Relaxed structures from a DFT study of Al on Si's site at the Frank partial of interstitial type in Si (Fd-3m)

They can include metastable forms and reference structures, such as a clean host or a free molecule. Learned potentials proposed many of the starting structures, and made any amorphous part.

The defect in the dipole's cell (AlSi623, charge -1), relaxed in r2SCAN:
624
Lattice="20.0514 -20.3168 -0.0005 20.2121 20.3168 -0.0013 0 0 15.3992" pbc="T T T"
Si 25.355 -12.393 0.021
Si 18.651 -9.753 0.019
Si 14.117 -9.161 0.004
Si 20.898 -9.006 0.04
Si 14.134 -6.771 0.043
Si 25.569 6.782 0.037
Si 18.797 9.021 0.038
Si 25.582 9.176 0
Si 21.046 9.771 0.017
Si 14.334 12.402 0.019
Si 25.371 -10.049 0.058
Si 27.655 -9.52 0.102
Si 27.652 -7.138 0.118
Si 20.923 -6.656 0.079
Si 29.915 -6.556 0.129
Si 23.201 -5.969 0.099
Si 16.368 -5.897 0.068
Si 23.245 -3.593 0.138
Si 16.381 -3.517 0.118
Si 11.798 -2.812 0.12
Si 18.659 -2.737 0.128
Si 21.039 2.75 0.126
Si 27.912 2.818 0.112
Si 23.319 3.528 0.113
Si 16.451 3.605 0.139
Si 23.332 5.909 0.064
Si 16.495 5.981 0.099
Si 9.776 6.563 0.132
Si 18.774 6.67 0.078
Si 12.04 7.146 0.119
Si 12.037 9.528 0.102
Si 14.321 10.059 0.058
Si 29.934 -4.161 0.174
Si 25.531 -2.883 0.163
Si 18.711 -0.365 0.191
Si 20.987 0.377 0.189
Si 14.164 2.896 0.167
Si 9.756 4.166 0.177
Si 25.528 -0.46 0.27
Si 14.173 0.474 0.28
Si 11.913 -0.294 0.426
Si 27.788 0.306 0.419
Si 8.299 -1.339 1.472
Si 31.398 1.351 1.469
Si 6.011 -1.136 1.597
Si 33.688 1.16 1.615
Si 35.844 -1.94 1.74
Si 33.737 -1.106 1.651
Si 5.951 1.126 1.654
Si 3.841 1.956 1.738
Si 37.821 1.978 1.737
Si 22.084 18.349 1.731
Si 19.937 19.159 1.748
Si 19.753 -19.146 1.757
Si 17.561 -15.996 1.839
Si 6.384 -4.769 1.839
Si 8.502 -3.635 1.839
Si 31.194 3.648 1.832
Si 22.129 16.007 1.835
Si 24.116 -16.061 1.87
Si 19.754 -15.203 1.857
Si 26.441 -13.251 1.945
Si 13.077 -13.199 1.872
Si 19.753 -12.871 1.899
Si 15.263 -12.228 1.89
Si 21.987 -12.143 1.92
Si 15.272 -9.872 1.927
Si 10.809 -9.574 1.89
Si 17.5 -9.016 1.948
Si 10.854 -7.196 1.887
Si 33.329 -4.735 1.899
Si 35.623 -4.241 1.868
Si 6.36 4.74 1.898
Si 33.305 4.797 1.851
Si 28.845 7.209 1.881
Si 22.195 9.03 1.944
Si 28.887 9.587 1.888
Si 24.424 9.886 1.922
Si 17.704 12.154 1.919
Si 24.43 12.244 1.885
Si 19.938 12.885 1.896
Si 26.613 13.222 1.864
Si 13.252 13.258 1.947
Si 19.933 15.217 1.852
Si 28.739 -10.438 2.03
Si 22.01 -9.808 1.961
Si 24.285 -9.181 1.985
Si 30.999 -7.49 2.039
Si 24.307 -6.817 2.021
Si 17.518 -6.655 1.989
Si 26.586 -6.199 2.045
Si 12.976 -6.031 1.971
Si 19.78 -5.881 2.007
Si 12.965 -3.595 2.035
Si 19.813 -3.517 2.049
Si 15.226 -2.735 2.05
Si 24.475 2.747 2.045
Si 19.884 3.529 2.047
Si 26.738 3.603 2.025
Si 19.917 5.893 2.006
Si 26.725 6.042 1.966
Si 13.107 6.21 2.047
Si 22.18 6.668 1.985
Si 15.388 6.828 2.021
Si 8.693 7.499 2.041
Si 15.409 9.192 1.985
Si 17.685 9.819 1.961
Si 10.954 10.448 2.031
Si 26.624 -3.791 2.079
Si 28.901 -3.148 2.131
Si 22.101 -2.787 2.066
Si 22.127 -0.41 2.121
Si 17.569 0.422 2.123
Si 17.596 2.799 2.067
Si 10.791 3.158 2.136
Si 13.069 3.802 2.083
Si 15.303 -0.34 2.177
Si 24.395 0.351 2.169
Si 28.816 -0.709 2.417
Si 10.876 0.719 2.426
Si 8.825 -0.069 3.334
Si 30.864 0.081 3.329
Si 5.034 -1.927 3.545
Si 32.538 -1.584 3.57
Si 2.879 -1.159 3.647
Si 7.153 1.596 3.574
Si 34.653 1.941 3.555
Si 20.765 -18.343 3.684
Si 36.843 -1.14 3.665
Si 2.849 1.155 3.666
Si 36.809 1.175 3.652
Si 18.928 18.357 3.681
Si 20.831 -16 3.777
Si 23.047 -15.262 3.798
Si 16.465 -15.229 3.77
Si 16.429 -12.907 3.81
Si 23.078 -12.948 3.842
Si 18.642 -12.099 3.828
Si 11.953 -10.227 3.82
Si 9.706 -6.54 3.802
Si 5.181 -4.216 3.755
Si 9.726 -4.15 3.787
Si 32.248 -3.869 3.817
Si 7.444 3.882 3.819
Si 29.971 4.164 3.782
Si 34.507 4.231 3.761
Si 29.99 6.556 3.8
Si 32.12 7.727 3.798
Si 27.741 10.247 3.814
Si 21.05 12.112 3.825
Si 27.784 12.612 3.794
Si 23.263 12.919 3.807
Si 16.614 12.961 3.841
Si 23.225 15.241 3.765
Si 16.64 15.276 3.796
Si 18.858 16.014 3.774
Si 25.357 -12.391 3.87
Si 25.373 -10.047 3.908
Si 18.648 -9.758 3.869
Si 14.114 -9.163 3.855
Si 20.896 -9.009 3.889
Si 14.132 -6.771 3.893
Si 20.921 -6.658 3.929
Si 23.2 -5.97 3.949
Si 16.367 -5.898 3.917
Si 23.331 5.91 3.914
Si 16.495 5.981 3.949
Si 18.775 6.669 3.928
Si 25.566 6.784 3.888
Si 18.798 9.02 3.889
Si 25.581 9.177 3.851
Si 21.047 9.77 3.867
Si 14.322 10.057 3.909
Si 14.335 12.399 3.871
Si 27.657 -9.517 3.952
Si 27.654 -7.135 3.967
Si 29.917 -6.552 3.979
Si 29.936 -4.155 4.023
Si 23.243 -3.593 3.988
Si 16.381 -3.518 3.968
Si 25.529 -2.884 4.014
Si 11.797 -2.812 3.97
Si 18.659 -2.738 3.977
Si 18.709 -0.365 4.04
Si 20.984 0.377 4.038
Si 21.038 2.75 3.976
Si 27.899 2.824 3.966
Si 14.165 2.896 4.017
Si 23.317 3.529 3.963
Si 16.451 3.605 3.989
Si 9.756 4.166 4.027
Si 9.776 6.563 3.981
Si 12.04 7.145 3.969
Si 12.037 9.527 3.952
Si 25.52 -0.462 4.123
Si 14.173 0.474 4.129
Si 11.913 -0.294 4.276
Si 27.78 0.304 4.268
Si 8.299 -1.339 5.322
Si 31.389 1.351 5.317
Si 6.011 -1.136 5.448
Si 33.677 1.147 5.441
Si 33.73 -1.115 5.505
Si 5.956 1.126 5.506
Si 19.749 -19.146 5.602
Si 35.843 -1.941 5.59
Si 3.847 1.956 5.591
Si 37.814 1.979 5.59
Si 22.087 18.349 5.583
Si 19.94 19.159 5.602
Si 24.117 -16.061 5.72
Si 17.558 -15.996 5.69
Si 19.753 -15.204 5.706
Si 13.078 -13.207 5.717
Si 19.753 -12.873 5.749
Si 15.262 -12.232 5.739
Si 10.805 -9.57 5.742
Si 10.853 -7.192 5.738
Si 6.385 -4.769 5.69
Si 33.328 -4.728 5.747
Si 35.623 -4.242 5.719
Si 8.502 -3.635 5.69
Si 31.189 3.647 5.687
Si 6.361 4.74 5.748
Si 33.306 4.784 5.694
Si 28.841 7.21 5.735
Si 28.886 9.589 5.739
Si 24.431 12.244 5.736
Si 19.939 12.885 5.747
Si 26.613 13.222 5.715
Si 19.934 15.216 5.703
Si 22.129 16.007 5.685
Si 26.442 -13.251 5.794
Si 21.987 -12.144 5.77
Si 15.271 -9.875 5.776
Si 22.009 -9.809 5.811
Si 24.284 -9.181 5.835
Si 17.499 -9.018 5.797
Si 17.517 -6.656 5.838
Si 12.975 -6.03 5.821
Si 26.72 6.043 5.818
Si 22.18 6.667 5.836
Si 22.195 9.03 5.795
Si 15.41 9.19 5.835
Si 17.685 9.82 5.811
Si 24.424 9.886 5.773
Si 17.704 12.156 5.769
Si 13.251 13.263 5.794
Si 28.74 -10.438 5.88
Si 30.999 -7.489 5.889
Si 24.306 -6.818 5.87
Si 26.586 -6.199 5.895
Si 19.779 -5.882 5.857
Si 26.623 -3.792 5.929
Si 12.965 -3.594 5.885
Si 19.811 -3.518 5.898
Si 22.098 -2.788 5.916
Si 15.226 -2.735 5.9
Si 24.469 2.747 5.896
Si 17.596 2.799 5.917
Si 19.885 3.529 5.897
Si 26.731 3.605 5.882
Si 13.07 3.802 5.933
Si 19.917 5.893 5.856
Si 13.107 6.209 5.897
Si 15.388 6.827 5.871
Si 8.694 7.499 5.891
Si 10.954 10.448 5.88
Si 28.9 -3.147 5.982
Si 22.122 -0.411 5.97
Si 15.303 -0.34 6.027
Si 17.569 0.422 5.973
Si 24.387 0.351 6.019
Si 10.791 3.158 5.986
Si 28.812 -0.708 6.267
Si 10.877 0.719 6.276
Si 8.826 -0.069 7.185
Si 30.859 0.083 7.179
Si 5.035 -1.927 7.395
Si 32.533 -1.583 7.426
Si 7.154 1.596 7.427
Si 34.651 1.943 7.369
Si 20.76 -18.343 7.532
Si 2.88 -1.159 7.499
Si 36.837 -1.14 7.517
Si 2.845 1.155 7.514
Si 36.806 1.174 7.505
Si 18.924 18.357 7.531
Si 20.83 -16.001 7.627
Si 23.046 -15.263 7.648
Si 16.463 -15.231 7.621
Si 5.181 -4.216 7.605
Si 9.726 -4.149 7.638
Si 29.969 4.164 7.637
Si 34.505 4.229 7.611
Si 32.121 7.724 7.644
Si 27.784 12.612 7.644
Si 23.225 15.241 7.615
Si 16.64 15.277 7.649
Si 18.857 16.014 7.624
Si 16.428 -12.908 7.661
Si 23.077 -12.949 7.692
Si 25.356 -12.392 7.72
Si 18.641 -12.1 7.677
Si 11.953 -10.23 7.666
Si 18.647 -9.759 7.719
Si 14.114 -9.164 7.704
Si 20.895 -9.01 7.739
Si 14.132 -6.772 7.742
Si 9.706 -6.539 7.653
Si 32.245 -3.869 7.669
Si 7.444 3.882 7.67
Si 29.989 6.555 7.65
Si 25.567 6.783 7.742
Si 18.798 9.02 7.738
Si 25.581 9.176 7.702
Si 21.047 9.77 7.717
Si 27.741 10.248 7.666
Si 21.05 12.112 7.675
Si 14.335 12.401 7.72
Si 23.263 12.919 7.657
Si 16.613 12.962 7.691
Si 25.372 -10.048 7.758
Si 27.656 -9.518 7.801
Si 27.653 -7.136 7.817
Si 20.92 -6.659 7.778
Si 29.916 -6.553 7.829
Si 23.198 -5.971 7.799
Si 16.366 -5.898 7.767
Si 23.242 -3.595 7.838
Si 16.38 -3.518 7.817
Si 11.797 -2.812 7.82
Si 18.658 -2.738 7.828
Si 21.038 2.75 7.827
Si 27.895 2.822 7.819
Si 23.317 3.529 7.817
Si 16.452 3.605 7.839
Si 23.331 5.91 7.766
Si 16.495 5.981 7.799
Si 9.776 6.563 7.831
Si 18.775 6.669 7.778
Si 12.04 7.146 7.818
Si 12.037 9.528 7.802
Si 14.322 10.058 7.757
Si 29.933 -4.157 7.873
Si 25.527 -2.887 7.864
Si 18.709 -0.366 7.891
Si 20.984 0.377 7.89
Si 14.165 2.896 7.867
Si 9.757 4.166 7.876
Si 25.512 -0.464 7.97
Si 14.174 0.474 7.979
Si 11.914 -0.294 8.126
Si 27.767 0.301 8.115
Si 8.3 -1.339 9.173
Si 31.383 1.354 9.164
Si 6.012 -1.136 9.298
Si 33.675 1.16 9.261
Si 19.744 -19.146 9.45
Si 35.834 -1.938 9.443
Si 33.723 -1.103 9.36
Si 5.952 1.126 9.356
Si 3.842 1.956 9.441
Si 37.806 1.973 9.449
Si 22.084 18.349 9.432
Si 17.556 -16 9.54
Si 6.384 -4.769 9.54
Si 8.502 -3.634 9.54
Si 31.189 3.65 9.541
Si 33.305 4.789 9.546
Si 22.128 16.008 9.534
Si 19.937 19.159 9.452
Si 24.116 -16.061 9.57
Si 19.75 -15.205 9.555
Si 26.441 -13.251 9.644
Si 13.077 -13.204 9.564
Si 19.751 -12.874 9.598
Si 15.262 -12.23 9.589
Si 21.985 -12.146 9.619
Si 15.271 -9.873 9.625
Si 10.808 -9.574 9.592
Si 17.499 -9.017 9.647
Si 10.854 -7.196 9.587
Si 33.326 -4.731 9.597
Si 35.62 -4.239 9.57
Si 6.36 4.74 9.598
Si 28.843 7.21 9.588
Si 22.195 9.03 9.645
Si 28.887 9.588 9.589
Si 24.424 9.886 9.624
Si 17.704 12.155 9.618
Si 24.43 12.244 9.586
Si 19.938 12.885 9.596
Si 26.613 13.222 9.565
Si 13.251 13.261 9.643
Si 19.933 15.217 9.554
Si 28.739 -10.438 9.73
Si 22.008 -9.81 9.661
Si 24.283 -9.184 9.685
Si 30.999 -7.489 9.739
Si 24.304 -6.821 9.72
Si 17.517 -6.656 9.688
Si 26.583 -6.204 9.745
Si 12.976 -6.031 9.671
Si 19.779 -5.882 9.707
Si 12.966 -3.595 9.735
Si 19.812 -3.518 9.748
Si 15.226 -2.735 9.75
Si 24.473 2.745 9.748
Si 19.884 3.529 9.748
Si 26.737 3.6 9.742
Si 19.917 5.893 9.706
Si 26.725 6.04 9.67
Si 13.107 6.21 9.747
Si 22.18 6.668 9.687
Si 15.388 6.829 9.721
Si 8.693 7.499 9.741
Si 15.409 9.192 9.685
Si 17.684 9.82 9.66
Si 10.954 10.448 9.73
Si 26.619 -3.798 9.779
Si 28.893 -3.152 9.83
Si 22.099 -2.788 9.766
Si 22.124 -0.411 9.822
Si 17.57 0.422 9.823
Si 17.596 2.799 9.767
Si 10.791 3.158 9.836
Si 13.07 3.802 9.783
Si 15.303 -0.34 9.877
Si 24.389 0.348 9.872
Si 28.796 -0.719 10.1
Si 10.877 0.72 10.126
Si 8.826 -0.068 11.035
Si 30.841 0.066 11.01
Si 5.033 -1.926 11.245
Si 34.625 1.96 11.184
Si 32.526 -1.583 11.28
Si 2.878 -1.158 11.348
Si 7.153 1.596 11.275
Si 20.752 -18.344 11.382
Si 36.828 -1.136 11.371
Si 2.839 1.155 11.365
Si 36.768 1.179 11.353
Si 18.916 18.361 11.379
Si 20.826 -16.001 11.476
Si 23.043 -15.264 11.497
Si 16.465 -15.219 11.467
Si 16.432 -12.901 11.51
Si 23.076 -12.95 11.542
Si 18.643 -12.095 11.527
Si 11.959 -10.229 11.518
Si 9.707 -6.541 11.503
Si 5.18 -4.216 11.455
Si 9.727 -4.15 11.488
Si 32.242 -3.866 11.513
Si 7.444 3.882 11.52
Si 29.975 4.171 11.492
Si 34.516 4.235 11.452
Si 30.004 6.561 11.498
Si 32.129 7.727 11.496
Si 27.742 10.247 11.516
Si 21.049 12.112 11.525
Si 27.785 12.612 11.494
Si 23.262 12.92 11.507
Si 16.613 12.962 11.539
Si 23.224 15.242 11.465
Si 16.639 15.275 11.497
Si 18.854 16.017 11.473
Si 25.355 -12.392 11.57
Si 25.371 -10.049 11.608
Si 18.649 -9.756 11.568
Si 14.117 -9.161 11.554
Si 20.896 -9.009 11.589
Si 14.134 -6.771 11.592
Si 20.921 -6.659 11.628
Si 23.198 -5.972 11.648
Si 16.367 -5.897 11.617
Si 23.332 5.909 11.615
Si 16.495 5.981 11.649
Si 18.774 6.67 11.628
Si 25.569 6.782 11.592
Si 18.797 9.021 11.588
Si 25.582 9.176 11.552
Si 21.046 9.771 11.567
Si 14.321 10.059 11.608
Si 14.334 12.402 11.57
Si 27.655 -9.519 11.651
Si 27.652 -7.138 11.667
Si 29.915 -6.554 11.679
Si 29.932 -4.159 11.721
Si 23.242 -3.597 11.688
Si 16.381 -3.517 11.667
Si 25.525 -2.891 11.713
Si 11.798 -2.812 11.67
Si 18.659 -2.737 11.677
Si 18.71 -0.365 11.741
Si 20.985 0.377 11.74
Si 21.038 2.75 11.677
Si 27.915 2.809 11.674
Si 14.165 2.896 11.717
Si 23.318 3.528 11.666
Si 16.451 3.605 11.689
Si 9.756 4.166 11.726
Si 9.776 6.563 11.681
Si 12.04 7.146 11.668
Si 12.037 9.528 11.651
Si 25.521 -0.471 11.819
Si 14.174 0.474 11.829
Si 11.914 -0.294 11.975
Si 27.779 0.294 11.969
Si 8.299 -1.339 13.022
Si 31.134 1.341 12.987
Si 6.012 -1.136 13.147
Al 33.541 1.239 13.148
Si 33.719 -1.101 13.204
Si 5.952 1.126 13.205
Si 19.726 -19.143 13.299
Si 35.817 -1.94 13.289
Si 3.842 1.955 13.289
Si 37.787 1.98 13.287
Si 22.08 18.352 13.281
Si 19.932 19.161 13.299
Si 24.115 -16.061 13.419
Si 17.551 -15.993 13.389
Si 19.747 -15.205 13.405
Si 13.084 -13.212 13.416
Si 19.751 -12.873 13.448
Si 15.263 -12.228 13.439
Si 10.809 -9.574 13.441
Si 10.855 -7.196 13.437
Si 6.384 -4.768 13.389
Si 33.326 -4.724 13.446
Si 35.624 -4.242 13.42
Si 8.502 -3.635 13.389
Si 31.2 3.622 13.381
Si 6.359 4.74 13.448
Si 33.323 4.779 13.4
Si 28.85 7.208 13.434
Si 28.889 9.586 13.439
Si 24.43 12.244 13.435
Si 19.937 12.887 13.446
Si 26.614 13.222 13.415
Si 19.931 15.219 13.403
Si 22.127 16.009 13.384
Si 26.441 -13.251 13.494
Si 21.985 -12.145 13.469
Si 15.274 -9.872 13.476
Si 22.008 -9.81 13.511
Si 24.283 -9.183 13.535
Si 17.501 -9.016 13.497
Si 17.518 -6.655 13.538
Si 12.976 -6.031 13.52
Si 26.73 6.038 13.517
Si 22.18 6.668 13.536
Si 22.195 9.03 13.495
Si 15.408 9.192 13.535
Si 17.684 9.821 13.51
Si 24.424 9.886 13.473
Si 17.702 12.157 13.468
Si 13.251 13.267 13.494
Si 28.739 -10.438 13.58
Si 31 -7.489 13.589
Si 24.305 -6.82 13.57
Si 26.584 -6.203 13.595
Si 19.78 -5.881 13.557
Si 26.621 -3.797 13.628
Si 12.966 -3.594 13.585
Si 19.812 -3.517 13.598
Si 22.1 -2.788 13.616
Si 15.226 -2.735 13.599
Si 24.476 2.744 13.596
Si 17.596 2.799 13.617
Si 19.884 3.529 13.597
Si 26.739 3.599 13.58
Si 13.069 3.803 13.632
Si 19.917 5.893 13.556
Si 13.107 6.21 13.596
Si 15.387 6.829 13.571
Si 8.693 7.499 13.591
Si 10.954 10.448 13.58
Si 28.899 -3.158 13.682
Si 22.127 -0.412 13.671
Si 15.303 -0.34 13.727
Si 24.394 0.348 13.718
Si 17.57 0.422 13.673
Si 10.791 3.158 13.686
Si 28.822 -0.722 13.973
Si 10.876 0.72 13.975
Si 8.826 -0.069 14.884
Si 30.873 0.062 14.889
Si 5.033 -1.926 15.094
Si 32.55 -1.599 15.12
Si 7.153 1.596 15.124
Si 34.647 1.969 15.13
Si 20.751 -18.344 15.227
Si 2.877 -1.158 15.196
Si 36.828 -1.133 15.208
Si 2.838 1.155 15.211
Si 36.791 1.183 15.213
Si 18.915 18.361 15.228
Si 20.827 -16.001 15.325
Si 23.044 -15.264 15.347
Si 16.469 -15.215 15.324
Si 5.18 -4.216 15.304
Si 9.726 -4.15 15.337
Si 29.981 4.167 15.323
Si 34.519 4.251 15.33
Si 30.005 6.558 15.349
Si 32.129 7.726 15.342
Si 27.785 12.611 15.344
Si 23.224 15.242 15.314
Si 16.64 15.273 15.346
Si 18.855 16.017 15.323
Si 16.435 -12.897 15.36
Si 23.076 -12.95 15.391
Si 18.645 -12.092 15.377
Si 11.959 -10.229 15.366
Si 9.707 -6.541 15.352
Si 32.245 -3.877 15.377
Si 7.444 3.882 15.369
Si 27.742 10.246 15.364
Si 21.049 12.112 15.374
Si 23.262 12.92 15.356
Si 16.613 12.96 15.392
